Relaxed surfaces of Zr2Sb (I4/mmm)

Miller indices refer to the conventional cell with roughly a = 4.1 Å, c = 16.0 Å. A slab's termination, or an adsorbate's site, needn't be the most stable one. Unless it was free, the lattice is the bulk crystal's, which may come from another functional.

A (112) slab (8 Sb and 16 Zr atoms), relaxed in r2SCAN:
24
Lattice="5.8466 0 0 0 8.4837 0 0 0 24.4561" pbc="T T F"
Sb 0 1.234 7.414
Zr 2.923 1.647 8.082
Zr 1.447 7.183 8.147
Zr 4.4 7.183 8.147
Sb 2.923 4.536 8.455
Zr 0 3.886 8.687
Sb 2.923 0.037 10.411
Zr 0 0.661 10.395
Zr 1.467 5.941 10.847
Zr 4.38 5.941 10.847
Zr 2.923 2.906 11.116
Sb 0 3.379 11.528
Sb 0 7.545 12.928
Zr 2.923 8.018 13.34
Zr 1.467 4.983 13.609
Zr 4.38 4.983 13.609
Sb 2.923 2.403 14.045
Zr 0 1.779 14.061
Zr 0 7.038 15.769
Sb 2.923 6.388 16.001
Zr 1.447 3.741 16.309
Zr 4.4 3.741 16.309
Zr 2.923 0.792 16.374
Sb 0 1.205 17.042

A (112) slab with F added as an adsorbate (1 F, 16 Sb and 32 Zr atoms), relaxed in r2SCAN with the first 24 atoms held:
49
Lattice="5.8466 8.4837 0 -5.8466 8.4837 0 0 0 24.4561" pbc="T T F"
Sb 0 1.234 6.164
Sb 0 9.718 6.164
Zr -2.923 10.131 6.832
Zr 2.923 10.131 6.832
Zr -4.4 7.183 6.897
Zr -1.447 7.183 6.897
Zr 1.447 7.183 6.897
Zr 4.4 7.183 6.897
Sb -2.923 4.536 7.205
Sb 2.923 4.536 7.205
Zr 0 3.886 7.437
Zr 0 12.369 7.437
Zr 0 0.661 9.145
Zr 0 9.144 9.145
Sb -2.923 8.521 9.161
Sb 2.923 8.521 9.161
Zr -1.467 5.941 9.597
Zr 1.467 5.941 9.597
Zr -1.467 14.424 9.597
Zr 1.467 14.424 9.597
Zr -2.923 11.39 9.866
Zr 2.923 11.39 9.866
Sb 0 3.379 10.278
Sb 0 11.862 10.278
Sb 0 7.535 11.715
Sb 0 16.024 11.667
Zr -2.918 8.011 12.086
Zr 2.918 8.011 12.086
Zr -1.477 4.98 12.349
Zr 1.477 4.98 12.349
Zr -1.458 13.454 12.367
Zr 1.458 13.454 12.367
Zr 0 1.775 12.8
Zr 0 10.278 12.803
Sb -2.918 10.877 12.811
Sb 2.918 10.877 12.811
Zr 0 15.587 14.505
Zr 0 6.907 14.596
Sb -2.987 6.394 14.715
Sb 2.987 6.394 14.715
Zr -1.469 3.781 15.027
Zr 1.469 3.781 15.027
Zr -2.921 9.274 15.145
Zr 2.921 9.274 15.145
Zr -1.421 12.197 15.084
Zr 1.421 12.197 15.084
Sb 0 1.256 15.785
Sb 0 9.625 15.784
F 0 5.14 16.107

A (112) slab with F added as an adsorbate (1 F, 16 Sb and 32 Zr atoms), relaxed in r2SCAN with the first 24 atoms held:
49
Lattice="5.8466 8.4837 0 -5.8466 8.4837 0 0 0 24.4561" pbc="T T F"
Sb 0 1.234 6.164
Sb 0 9.718 6.164
Zr -2.923 10.131 6.832
Zr 2.923 10.131 6.832
Zr -4.4 7.183 6.897
Zr -1.447 7.183 6.897
Zr 1.447 7.183 6.897
Zr 4.4 7.183 6.897
Sb -2.923 4.536 7.205
Sb 2.923 4.536 7.205
Zr 0 3.886 7.437
Zr 0 12.369 7.437
Zr 0 0.661 9.145
Zr 0 9.144 9.145
Sb -2.923 8.521 9.161
Sb 2.923 8.521 9.161
Zr -1.467 5.941 9.597
Zr 1.467 5.941 9.597
Zr -1.467 14.424 9.597
Zr 1.467 14.424 9.597
Zr -2.923 11.39 9.866
Zr 2.923 11.39 9.866
Sb 0 3.379 10.278
Sb 0 11.862 10.278
Sb -0.008 7.544 11.677
Sb 0.008 16.027 11.677
Zr -2.923 8.017 12.108
Zr 2.923 7.998 12.092
Zr 1.459 4.983 12.342
Zr -1.459 13.466 12.342
Zr -1.467 4.972 12.387
Zr 1.467 13.456 12.387
Zr -0.005 1.78 12.806
Zr 0.005 10.264 12.806
Sb -2.923 10.889 12.806
Sb 2.923 10.871 12.809
Zr -0.009 7.034 14.519
Zr 0.009 15.518 14.519
Sb 2.923 6.351 14.725
Sb -2.923 6.414 14.783
Zr 1.405 3.747 15.036
Zr -1.405 12.231 15.036
Zr -1.501 3.743 15.117
Zr 2.923 9.219 15.123
Zr 1.501 12.227 15.117
Zr -2.923 9.316 15.183
Sb -0.067 1.202 15.787
Sb 0.067 9.685 15.787
F -2.923 11.294 16.41
